Relaxed structures from a DFT study of F in place of O at the head-to-tail 90° domain wall on (101) in tetragonal PbTiO3

They can include metastable forms and reference structures, such as a clean host or a free molecule. Learned potentials proposed many of the starting structures, and made any amorphous part.

The defect with the wall at one place (FO155Pb52Ti52, charge +1), relaxed in r2SCAN+rVV10:
260
Lattice="5.7218 7.7498 0 -5.7218 7.7498 0 3.3436 -0.0001 37.0891" pbc="T T T"
O -4.184 5.813 0.414
O 1.538 5.813 0.414
O -4.184 9.688 0.414
O 1.538 9.688 0.414
O -1.314 1.938 0.472
O -1.314 5.813 0.472
O -1.314 9.688 0.472
O -1.314 13.563 0.472
O 0.137 3.876 1.839
O 0.137 7.75 1.839
O 5.859 7.751 1.839
O 0.137 11.625 1.839
Ti -0.052 1.938 2.093
Ti -0.052 5.813 2.093
Ti -0.052 9.688 2.093
Ti -0.051 13.563 2.093
Pb 2.712 3.876 2.219
Pb -3.009 7.751 2.219
Pb 2.712 7.75 2.219
Pb 2.712 11.625 2.219
O 1.487 1.938 3.272
O -1.373 5.813 3.288
O 1.486 5.813 3.273
O 4.349 5.813 3.287
O -1.373 9.688 3.288
O 1.487 9.688 3.272
O 4.349 9.688 3.288
O 1.487 13.563 3.272
O 2.805 3.876 4.69
O -2.917 7.751 4.69
O 2.805 7.75 4.69
O 2.805 11.625 4.69
Ti -3.17 5.813 4.951
Ti 2.551 5.813 4.952
Ti -3.172 9.689 4.951
Ti 2.55 9.688 4.951
Pb -0.428 3.875 5.056
Pb -0.428 7.751 5.056
Pb 5.294 7.75 5.054
Pb -0.428 11.626 5.054
O 1.245 1.939 6.135
O -1.609 5.813 6.128
O 1.246 5.813 6.139
O 4.113 5.813 6.127
O -1.609 9.688 6.128
O 1.245 9.688 6.135
O 4.112 9.688 6.128
O 1.246 13.563 6.135
O -0.305 3.876 7.556
O -0.305 7.751 7.556
O 5.419 7.751 7.553
O -0.303 11.626 7.553
Ti -0.571 1.937 7.803
Ti -0.569 5.813 7.806
Ti -0.571 9.69 7.803
Ti -0.567 13.563 7.804
Pb 2.169 3.881 7.914
Pb 2.169 7.746 7.914
Pb -3.553 7.751 7.909
Pb 2.169 11.626 7.909
O 1.004 1.939 8.98
O -1.872 5.813 8.995
O 1.001 5.813 8.988
O 3.852 5.814 8.993
O -1.872 9.691 8.994
O 1.004 9.688 8.98
O 3.85 9.686 8.994
O 1.006 13.563 8.98
O 2.298 3.878 10.414
O 2.298 7.749 10.414
O -3.416 7.752 10.409
O 2.306 11.625 10.409
Ti 2.044 1.94 10.651
Pb -0.944 3.872 10.749
Ti 2.037 5.813 10.673
Pb -0.944 7.755 10.749
Ti 2.043 9.687 10.651
Ti 2.052 13.563 10.654
Pb 4.772 7.742 10.759
Pb -0.95 11.635 10.759
O 0.738 1.932 11.845
O -2.1 5.814 11.835
O 3.61 5.814 11.838
O -2.108 9.686 11.838
O 0.738 9.696 11.845
O 3.614 9.691 11.838
O 0.74 13.564 11.843
O 0.72 5.814 11.86
O -0.793 3.883 13.249
O -0.793 7.744 13.249
O 4.927 7.756 13.254
O -0.795 11.621 13.254
Ti -0.968 5.813 13.484
Ti 4.717 5.813 13.527
Pb -4.037 7.777 13.55
Ti -1.02 9.675 13.504
Ti 4.702 9.701 13.504
Pb 1.685 11.598 13.55
Pb 1.743 3.869 13.603
Pb 1.743 7.757 13.603
O 0.537 1.945 14.664
O -2.345 5.814 14.717
O 0.529 5.814 14.66
O 3.372 5.814 14.709
O -2.343 9.688 14.71
O 0.537 9.683 14.664
O 3.379 9.688 14.71
O 0.531 13.563 14.664
O 1.907 3.879 16.069
O -3.848 7.738 16.084
O 1.907 7.749 16.069
O 1.875 11.639 16.083
Ti 2.094 13.562 16.16
Ti 1.902 1.9 16.323
Ti 1.935 5.813 16.34
Ti 1.901 9.725 16.323
Pb 4.678 7.811 16.42
Pb -1.045 11.564 16.421
Pb -0.863 3.851 16.464
Pb -0.862 7.774 16.464
O 0.45 1.956 17.505
O -2.411 5.814 17.489
O 0.464 5.814 17.514
O 3.367 5.814 17.488
O -2.393 9.7 17.482
O 0.45 9.671 17.505
O 3.329 9.677 17.482
F 0.487 13.563 17.507
O -0.926 3.874 18.9
O 4.809 7.737 18.868
O -0.926 7.753 18.9
O -0.914 11.639 18.868
Ti -0.718 5.813 19.183
Ti 4.905 5.813 19.226
Ti -0.733 9.701 19.177
Ti 4.989 9.674 19.177
Pb 2.191 3.833 19.315
Pb -3.482 7.731 19.297
Pb 2.19 7.792 19.316
Pb 2.24 11.644 19.297
O 0.599 1.94 20.344
O -2.269 5.813 20.34
O -2.27 9.7 20.337
O 0.599 9.686 20.344
O 3.452 9.676 20.337
O 0.583 13.563 20.318
O 0.599 5.813 20.36
O 3.455 5.813 20.37
O 2.137 3.876 21.763
O 2.137 7.75 21.763
O -3.576 7.75 21.755
O 2.146 11.625 21.755
Ti 2.382 1.935 22.05
Ti 2.382 9.69 22.05
Ti 2.386 13.563 22.046
Ti 2.362 5.813 22.073
Pb -0.375 3.869 22.185
Pb 5.359 7.748 22.183
Pb -0.375 7.757 22.185
Pb -0.363 11.627 22.183
O 0.831 1.935 23.211
O -2.023 5.813 23.215
O 0.824 5.813 23.221
O 3.689 5.813 23.226
O -2.021 9.686 23.214
O 0.831 9.691 23.212
O 3.701 9.69 23.214
O 0.827 13.562 23.205
O -0.467 3.875 24.639
O 5.255 7.75 24.637
O -0.467 7.751 24.639
O -0.467 11.625 24.637
Ti -0.224 5.813 24.929
Ti 5.501 5.813 24.92
Ti -0.22 9.688 24.922
Ti 5.502 9.688 24.922
Pb 2.754 3.874 25.054
Pb -2.971 7.751 25.053
Pb 2.754 7.751 25.053
Pb 2.751 11.624 25.053
O 1.095 1.937 26.088
O -1.78 5.813 26.085
O 1.094 5.813 26.093
O 3.945 5.813 26.085
O -1.777 9.688 26.083
O 1.095 9.689 26.089
O 3.944 9.687 26.083
O 1.095 13.562 26.085
O 2.646 3.875 27.511
O -3.076 7.75 27.509
O 2.646 7.75 27.511
O 2.646 11.625 27.509
Ti 2.894 1.938 27.788
Ti 2.894 5.813 27.788
Ti 2.894 9.688 27.788
Ti 2.893 13.563 27.789
Pb 0.147 3.875 27.917
Pb 0.147 7.75 27.917
Pb 5.867 7.751 27.916
Pb 0.145 11.625 27.916
O 1.333 1.937 28.952
O -1.516 5.813 28.959
O 1.333 5.813 28.953
O 4.207 5.813 28.96
O -1.515 9.687 28.959
O 1.333 9.688 28.952
O 4.207 9.688 28.959
O 1.332 13.563 28.951
O 0.033 3.875 30.378
O 0.033 7.75 30.378
O 5.754 7.75 30.378
O 0.032 11.625 30.378
Ti 0.282 5.813 30.652
Ti 6.002 5.813 30.652
Ti 0.281 9.688 30.652
Ti 6.003 9.688 30.652
Pb 3.259 3.875 30.774
Pb -2.463 7.75 30.774
Pb 3.259 7.75 30.774
Pb 3.259 11.625 30.774
O 1.595 1.938 31.825
O -1.282 5.813 31.818
O 1.595 5.813 31.825
O 4.44 5.813 31.818
O -1.281 9.688 31.818
O 1.595 9.688 31.825
O 4.44 9.688 31.818
O 1.595 13.563 31.824
O 3.136 3.875 33.243
O -2.586 7.75 33.243
O 3.136 7.75 33.243
O 3.136 11.625 33.243
Ti 3.375 1.938 33.513
Ti 3.375 5.813 33.513
Ti 3.375 9.688 33.513
Ti 3.375 13.563 33.513
Pb 0.639 3.875 33.625
Pb 0.638 7.75 33.625
Pb 6.36 7.75 33.625
Pb 0.638 11.625 33.625
O 1.815 1.938 34.676
O -1.03 5.813 34.693
O 1.815 5.813 34.677
O 4.692 5.813 34.693
O -1.03 9.688 34.693
O 1.815 9.688 34.676
O 4.692 9.688 34.693
O 1.815 13.563 34.676
O 0.492 3.875 36.087
O 0.492 7.75 36.087
O 6.214 7.75 36.087
O 0.492 11.625 36.087
Ti 0.671 5.813 36.367
Ti 6.392 5.813 36.367
Ti 0.67 9.688 36.367
Ti 6.392 9.688 36.367
Pb 3.65 3.875 36.451
Pb -2.072 7.75 36.451
Pb 3.65 7.75 36.451
Pb 3.65 11.625 36.451

The defect with the wall at one place (FO155Pb52Ti52, charge +1), relaxed in r2SCAN+rVV10:
260
Lattice="5.7218 7.7498 0 -5.7218 7.7498 0 3.1135 -0.0001 37.0891" pbc="T T T"
O 1.316 1.939 0.41
O 1.316 5.813 0.41
O 1.316 9.688 0.41
O 1.316 13.563 0.41
O -1.537 5.814 0.469
O 4.186 5.814 0.468
O -1.536 9.688 0.469
O 4.185 9.689 0.468
O -0.086 3.877 1.835
O -0.086 7.751 1.835
O 5.635 7.751 1.835
O -0.086 11.626 1.835
Ti -0.275 1.94 2.088
Ti -0.275 5.814 2.089
Ti -0.275 9.689 2.088
Ti -0.275 13.564 2.088
Pb 2.489 3.877 2.214
Pb -3.233 7.752 2.215
Pb 2.489 7.752 2.214
Pb 2.489 11.627 2.215
O 1.264 1.939 3.269
O -1.596 5.814 3.285
O 1.264 5.814 3.27
O 4.125 5.814 3.283
O -1.596 9.688 3.284
O 1.264 9.689 3.269
O 4.126 9.689 3.284
O 1.264 13.564 3.27
O 2.582 3.877 4.687
O -3.141 7.751 4.688
O 2.582 7.752 4.687
O 2.581 11.627 4.688
Ti -3.394 5.814 4.948
Ti 2.328 5.814 4.947
Ti -3.395 9.69 4.947
Ti 2.327 9.689 4.947
Pb -0.651 3.878 5.053
Pb -0.652 7.751 5.053
Pb 5.071 7.753 5.051
Pb -0.651 11.626 5.051
O 1.022 1.94 6.133
O -1.833 5.814 6.13
O 1.024 5.814 6.134
O 3.891 5.814 6.125
O -1.832 9.688 6.127
O 1.022 9.689 6.133
O 3.89 9.69 6.127
O 1.021 13.564 6.133
O -0.525 3.877 7.554
O -0.525 7.751 7.554
O 5.198 7.752 7.551
O -0.524 11.626 7.551
Ti -0.79 5.814 7.804
Ti 4.935 5.814 7.798
Ti -0.791 9.689 7.8
Ti 4.931 9.689 7.8
Pb 1.951 3.882 7.911
Pb 1.95 7.747 7.911
Pb -3.771 7.752 7.909
Pb 1.951 11.626 7.91
O 0.785 1.939 8.98
O -2.088 5.814 9
O 0.784 5.814 8.985
O 3.634 5.814 8.989
O -2.091 9.689 8.993
O 0.785 9.689 8.98
O 3.631 9.689 8.993
O 0.787 13.564 8.979
O 2.088 3.877 10.41
O -3.631 7.751 10.41
O 2.087 7.75 10.41
O 2.091 11.626 10.41
Ti 1.828 1.942 10.648
Ti 1.827 9.685 10.648
Ti 1.823 5.814 10.667
Ti 1.831 13.564 10.652
Pb -1.158 3.878 10.759
Pb -1.158 7.75 10.758
Pb 4.559 7.744 10.755
Pb -1.162 11.633 10.755
O 0.526 1.939 11.845
O 3.402 5.814 11.831
O -2.321 9.682 11.837
O 0.526 9.688 11.845
O 3.401 9.696 11.837
O 0.523 13.564 11.839
O -2.32 5.813 11.852
O 0.513 5.813 11.857
O -1.013 3.89 13.264
O -1.013 7.737 13.263
O 4.716 7.759 13.253
O -1.005 11.617 13.252
Ti -1.233 5.814 13.509
Ti 4.49 5.813 13.515
Ti -1.253 9.679 13.5
Ti 4.468 9.697 13.501
Pb 1.499 3.882 13.612
Pb 1.499 7.744 13.612
Pb -4.265 7.79 13.557
Pb 1.457 11.587 13.557
O 0.321 1.95 14.677
O -2.592 5.814 14.735
O 0.308 5.813 14.683
O 3.16 5.813 14.694
O -2.56 9.687 14.701
O 0.321 9.676 14.676
O 3.162 9.689 14.702
O 0.318 13.563 14.665
O 1.673 3.879 16.083
O -4.081 7.743 16.09
O 1.674 7.747 16.083
O 1.642 11.633 16.089
Ti 1.751 13.563 16.165
Ti 1.52 1.915 16.342
Ti 1.52 9.711 16.342
Ti 1.529 5.813 16.361
Pb 4.237 7.767 16.421
Pb -1.485 11.608 16.421
Pb -1.347 3.806 16.477
Pb -1.346 7.821 16.477
O 0.147 1.962 17.537
O -2.716 5.813 17.496
O 0.153 5.813 17.548
O 3.054 5.812 17.492
O -2.692 9.691 17.483
O 0.147 9.664 17.536
O 3.03 9.685 17.483
F 0.188 13.562 17.507
O 4.438 3.886 18.882
O 4.438 7.739 18.882
O -1.303 7.753 18.907
O 4.419 11.623 18.907
Ti -1.15 5.813 19.185
Ti 4.475 5.812 19.223
Ti -1.168 9.709 19.183
Ti 4.554 9.666 19.183
Pb 1.727 3.835 19.322
Pb -3.941 7.732 19.312
Pb 1.727 7.79 19.322
Pb 1.78 11.643 19.313
O 3.039 1.948 20.344
O 5.903 5.812 20.312
O 3.039 9.677 20.344
O 3.043 13.563 20.346
O 0.188 5.813 20.362
O 3.045 5.812 20.377
O 0.187 9.684 20.35
O 5.908 9.691 20.35
O 1.703 3.875 21.761
O 1.703 7.749 21.761
O 7.434 7.75 21.752
O 1.712 11.624 21.753
Ti 1.939 1.936 22.05
Ti 1.939 9.688 22.05
Ti 1.943 13.562 22.045
Ti 1.92 5.812 22.07
Pb -0.819 3.867 22.18
Pb 4.915 7.747 22.178
Pb -0.819 7.756 22.179
Pb -0.807 11.627 22.178
O 3.258 1.936 23.214
O 0.385 5.812 23.22
O 3.247 5.812 23.226
O 6.11 5.812 23.202
O 0.391 9.691 23.211
O 3.258 9.688 23.214
O 6.113 9.683 23.211
O 3.255 13.562 23.216
O 4.81 3.875 24.634
O 4.81 7.748 24.634
O -0.912 7.75 24.636
O 4.81 11.623 24.636
Ti -0.669 5.812 24.926
Ti 5.055 5.812 24.917
Ti -0.665 9.687 24.919
Ti 5.057 9.686 24.919
Pb 2.309 3.874 25.05
Pb 2.309 7.75 25.05
Pb -3.415 7.75 25.05
Pb 2.306 11.623 25.05
O 3.5 1.938 26.081
O 0.648 5.812 26.09
O 3.501 5.812 26.083
O 6.372 5.812 26.083
O 0.649 9.688 26.087
O 3.5 9.686 26.081
O 6.371 9.685 26.087
O 3.498 13.562 26.082
O 2.2 3.874 27.509
O 2.2 7.75 27.509
O 7.922 7.749 27.507
O 2.2 11.624 27.507
Ti 2.449 1.937 27.786
Ti 2.449 5.812 27.786
Ti 2.449 9.687 27.786
Ti 2.448 13.562 27.787
Pb -0.298 3.874 27.913
Pb -0.298 7.75 27.913
Pb 5.423 7.75 27.912
Pb -0.299 11.624 27.912
O 0.888 5.812 28.95
O 6.609 5.812 28.948
O 0.888 9.688 28.949
O 6.61 9.686 28.949
O 3.762 1.937 28.956
O 3.761 5.812 28.957
O 3.762 9.687 28.956
O 3.761 13.562 28.957
O 5.308 3.875 30.375
O -0.414 7.75 30.375
O 5.308 7.75 30.375
O 5.308 11.624 30.375
Ti -0.165 5.812 30.649
Ti 5.557 5.812 30.649
Ti -0.165 9.687 30.649
Ti 5.557 9.687 30.649
Pb 2.813 3.875 30.77
Pb 2.813 7.75 30.77
Pb -2.908 7.75 30.77
Pb 2.813 11.625 30.77
O 3.994 1.938 31.815
O 1.148 5.812 31.822
O 3.994 5.812 31.815
O 6.87 5.812 31.821
O 1.148 9.688 31.822
O 3.994 9.687 31.815
O 6.87 9.687 31.822
O 3.994 13.562 31.815
O 2.688 3.875 33.24
O 2.688 7.75 33.24
O 8.41 7.75 33.239
O 2.688 11.625 33.239
Ti 2.927 1.938 33.509
Ti 2.927 5.813 33.509
Ti 2.927 9.688 33.509
Ti 2.927 13.563 33.509
Pb 0.19 3.876 33.621
Pb 0.191 7.751 33.621
Pb 5.912 7.751 33.62
Pb 0.19 11.626 33.62
O 4.243 1.938 34.69
O 1.366 5.813 34.673
O 4.243 5.813 34.69
O 7.088 5.813 34.672
O 1.366 9.688 34.673
O 4.243 9.688 34.69
O 7.088 9.688 34.673
O 4.243 13.563 34.69
O 5.763 3.876 36.083
O 0.041 7.751 36.084
O 5.763 7.751 36.083
O 5.763 11.626 36.083
Pb 3.198 3.877 36.446
Ti 0.219 5.814 36.363
Ti 5.94 5.814 36.362
Pb -2.524 7.751 36.446
Pb 3.198 7.751 36.446
Ti 0.219 9.688 36.362
Ti 5.94 9.688 36.362
Pb 3.198 11.626 36.446

The defect with the wall at one place (FO155Pb52Ti52, charge +1), relaxed in r2SCAN+rVV10:
260
Lattice="5.7218 7.7498 0 -5.7218 7.7498 0 2.8701 -0.0001 37.0891" pbc="T T T"
O 1.32 1.939 0.407
O 1.32 5.813 0.407
O 1.32 9.688 0.407
O 1.32 13.563 0.407
O -1.533 5.814 0.467
O 4.189 5.814 0.465
O -1.533 9.688 0.466
O 4.189 9.689 0.466
O -0.082 3.876 1.832
O -0.082 7.751 1.832
O 5.639 7.751 1.832
O -0.083 11.626 1.832
Ti -0.271 1.939 2.087
Ti -0.271 5.814 2.087
Ti -0.271 9.688 2.087
Ti -0.271 13.564 2.087
Pb 2.494 3.877 2.213
Pb -3.228 7.751 2.214
Pb 2.494 7.752 2.213
Pb 2.494 11.627 2.214
O 1.267 1.939 3.267
O -1.592 5.814 3.283
O 1.267 5.814 3.268
O 4.129 5.814 3.281
O -1.592 9.688 3.282
O 1.267 9.689 3.267
O 4.13 9.689 3.282
O 1.267 13.564 3.268
O 2.585 3.876 4.685
O -3.138 7.751 4.686
O 2.585 7.751 4.685
O 2.584 11.626 4.686
Ti -3.392 5.814 4.948
Ti 2.331 5.814 4.946
Ti -3.392 9.689 4.947
Ti 2.33 9.688 4.947
Pb 5.074 7.752 5.05
Pb -0.647 11.625 5.05
Pb -0.649 3.877 5.053
Pb -0.649 7.75 5.053
O 1.025 1.94 6.131
O -1.831 5.814 6.129
O 1.027 5.814 6.133
O 3.893 5.814 6.123
O -1.83 9.688 6.125
O 1.025 9.688 6.131
O 3.892 9.689 6.125
O 1.024 13.564 6.132
O -0.523 3.877 7.553
O -0.523 7.75 7.554
O 5.201 7.752 7.55
O -0.521 11.625 7.55
Ti -0.789 1.939 7.8
Ti -0.789 5.814 7.806
Ti -0.789 9.688 7.801
Ti -0.785 13.563 7.797
Pb 1.952 3.881 7.911
Pb 1.952 7.746 7.911
Pb -3.769 7.752 7.91
Pb 1.953 11.624 7.91
O 0.786 1.938 8.979
O -2.085 5.813 9.002
O 0.785 5.813 8.985
O 3.637 5.814 8.988
O -2.089 9.688 8.993
O 0.786 9.689 8.979
O 3.633 9.689 8.993
O 0.789 13.563 8.979
O 2.087 3.877 10.41
O 2.087 7.75 10.41
O -3.633 7.75 10.411
O 2.089 11.626 10.411
Ti 1.825 1.942 10.649
Ti 1.825 9.684 10.649
Ti 1.821 5.813 10.667
Ti 1.827 13.563 10.652
Pb -1.16 3.878 10.763
Pb -1.16 7.748 10.763
Pb 4.558 7.744 10.756
Pb -1.164 11.632 10.756
O 0.524 1.941 11.846
O 3.399 5.813 11.83
O -2.325 9.68 11.837
O 0.524 9.685 11.846
O 3.397 9.696 11.837
O 0.519 13.563 11.838
O -2.326 5.813 11.857
O 0.514 5.813 11.858
O -1.026 3.891 13.27
O -1.026 7.736 13.27
O 4.709 7.759 13.253
O -1.013 11.617 13.253
Ti -1.264 5.813 13.519
Ti 4.474 5.813 13.514
Ti -1.271 9.681 13.504
Ti 4.45 9.695 13.504
Pb 1.48 3.886 13.619
Pb 1.48 7.74 13.619
Pb -4.278 7.795 13.56
Pb 1.444 11.582 13.56
O 0.305 1.95 14.682
O -2.618 5.813 14.74
O 0.289 5.813 14.693
O 3.147 5.813 14.689
O -2.576 9.691 14.699
O 0.306 9.677 14.682
O 3.145 9.684 14.699
O 0.309 13.563 14.667
O 1.641 3.879 16.098
O -4.103 7.744 16.095
O 1.641 7.747 16.097
O 1.62 11.632 16.095
Ti 1.693 13.563 16.166
Ti 1.45 1.921 16.351
Ti 1.448 5.813 16.372
Pb 4.167 7.761 16.435
Ti 1.451 9.706 16.351
Pb -1.555 11.615 16.435
Pb -1.436 3.801 16.49
Pb -1.435 7.825 16.49
O 0.102 1.956 17.539
O -2.757 5.813 17.506
O 3.007 5.813 17.511
O -2.731 9.691 17.5
O 0.102 9.67 17.539
O 2.991 9.685 17.5
F 0.15 13.563 17.489
O 0.103 5.813 17.557
O -1.386 3.872 18.912
O 4.351 7.738 18.894
O -1.385 7.754 18.913
O -1.372 11.638 18.893
Ti -1.384 5.813 19.199
Ti 4.25 5.813 19.227
Ti -1.406 9.712 19.196
Ti 4.317 9.664 19.196
Pb 1.404 3.841 19.322
Pb 7.178 7.736 19.323
Pb 1.404 7.785 19.322
Pb 1.456 11.639 19.323
O 5.752 5.812 20.295
O 0.025 9.688 20.341
O 5.746 9.688 20.342
O 2.871 1.948 20.363
O 0.02 5.813 20.357
O 2.872 5.813 20.398
O 2.871 9.678 20.363
O 2.875 13.563 20.36
O 7.213 7.75 21.747
O 1.492 11.625 21.748
O 1.48 3.875 21.764
O 1.481 7.75 21.764
Ti 1.705 1.94 22.047
Ti 1.705 9.685 22.047
Ti 1.71 13.562 22.04
Ti 1.689 5.812 22.065
Pb -1.055 3.869 22.18
Pb 4.679 7.748 22.181
Pb -1.055 7.756 22.18
Pb -1.043 11.626 22.181
O 3.025 1.937 23.217
O 0.153 5.812 23.216
O 3.014 5.812 23.23
O 5.88 5.812 23.198
O 0.161 9.694 23.209
O 3.025 9.688 23.217
O 5.883 9.681 23.209
O 3.021 13.562 23.216
O 4.576 3.876 24.629
O 4.576 7.749 24.629
O -1.145 7.751 24.632
O 4.577 11.623 24.632
Ti -0.904 5.812 24.922
Ti 4.818 5.812 24.915
Ti -0.901 9.687 24.917
Ti 4.82 9.687 24.917
Pb 2.073 3.875 25.046
Pb 2.073 7.749 25.046
Pb -3.651 7.75 25.046
Pb 2.07 11.623 25.046
O 3.265 1.938 26.079
O 0.413 5.812 26.086
O 3.267 5.812 26.082
O 6.136 5.812 26.078
O 0.414 9.689 26.084
O 3.265 9.686 26.079
O 6.136 9.685 26.084
O 3.263 13.562 26.079
O 1.963 3.875 27.505
O 1.963 7.75 27.505
O 7.685 7.75 27.503
O 1.964 11.625 27.503
Ti 2.211 1.938 27.783
Ti 2.211 5.812 27.783
Ti 2.211 9.687 27.782
Ti 2.211 13.562 27.783
Pb -0.536 3.875 27.91
Pb -0.536 7.75 27.91
Pb 5.185 7.75 27.909
Pb -0.537 11.625 27.909
O 0.65 5.812 28.946
O 6.372 5.812 28.944
O 0.65 9.688 28.945
O 6.372 9.687 28.946
O 3.524 1.938 28.953
O 3.524 5.812 28.955
O 3.524 9.687 28.953
O 3.524 13.562 28.954
O 5.07 3.875 30.371
O -0.652 7.75 30.371
O 5.07 7.75 30.371
O 5.07 11.625 30.371
Ti -0.403 5.813 30.645
Ti 5.318 5.813 30.645
Ti -0.404 9.688 30.645
Ti 5.318 9.688 30.645
Pb 2.574 3.876 30.767
Pb -3.147 7.75 30.767
Pb 2.574 7.75 30.767
Pb 2.574 11.625 30.767
O 3.756 1.938 31.811
O 0.91 5.813 31.818
O 3.756 5.813 31.812
O 6.632 5.813 31.817
O 0.91 9.688 31.817
O 3.756 9.688 31.811
O 6.632 9.688 31.817
O 3.756 13.563 31.811
O 2.448 3.876 33.235
O 2.449 7.75 33.236
O 8.17 7.75 33.235
O 2.449 11.625 33.235
Ti 2.687 1.938 33.505
Ti 2.687 5.813 33.505
Ti 2.687 9.688 33.505
Ti 2.687 13.563 33.505
Pb -0.049 3.876 33.618
Pb -0.049 7.751 33.618
Pb 5.673 7.751 33.618
Pb -0.049 11.626 33.618
O 4.003 1.938 34.686
O 1.127 5.813 34.67
O 4.003 5.813 34.686
O 6.849 5.813 34.669
O 1.127 9.688 34.669
O 4.003 9.688 34.686
O 6.849 9.688 34.669
O 4.003 13.563 34.686
O 5.523 3.876 36.08
O -0.199 7.751 36.08
O 5.523 7.751 36.08
O 5.523 11.626 36.08
Pb 2.96 3.876 36.444
Ti -0.02 5.814 36.36
Ti 5.702 5.814 36.359
Pb -2.761 7.751 36.444
Pb 2.961 7.751 36.444
Ti -0.02 9.688 36.36
Ti 5.702 9.689 36.36
Pb 2.96 11.626 36.444
